Relaxed crystal structures

SmBi (Fm-3m), relaxed in r2SCAN+rVV10:
{"group": "Fm-3m", "cell": {"a": 6.387}, "sites": [["Sm", "4a", 0, 0, 0], ["Bi", "4b", 0.5, 0.5, 0.5]]}

DyBi (Fm-3m), relaxed in r2SCAN+rVV10:
{"group": "Fm-3m", "cell": {"a": 6.265}, "sites": [["Dy", "4a", 0, 0, 0], ["Bi", "4b", 0.5, 0.5, 0.5]]}

Pr2ZnBi4 (P-4m2), relaxed in r2SCAN+rVV10:
{"group": "P-4m2", "cell": {"a": 4.553, "c": 10.02}, "sites": [["Pr", "2g", 0, 0.5, 0.2413], ["Zn", "1a", 0, 0, 0], ["Bi", "1c", 0.5, 0.5, 0.5], ["Bi", "1d", 0, 0, 0.5], ["Bi", "2g", 0, 0.5, 0.8464]]}

Tb6FeBi2 (P-62m), relaxed in r2SCAN+rVV10:
{"group": "P-62m", "cell": {"a": 8.334, "c": 4.172}, "sites": [["Tb", "3f", 0.4, 0, 0], ["Tb", "3g", 0.7654, 0, 0.5], ["Fe", "1a", 0, 0, 0], ["Bi", "2d", "1/3", "2/3", 0.5]]}
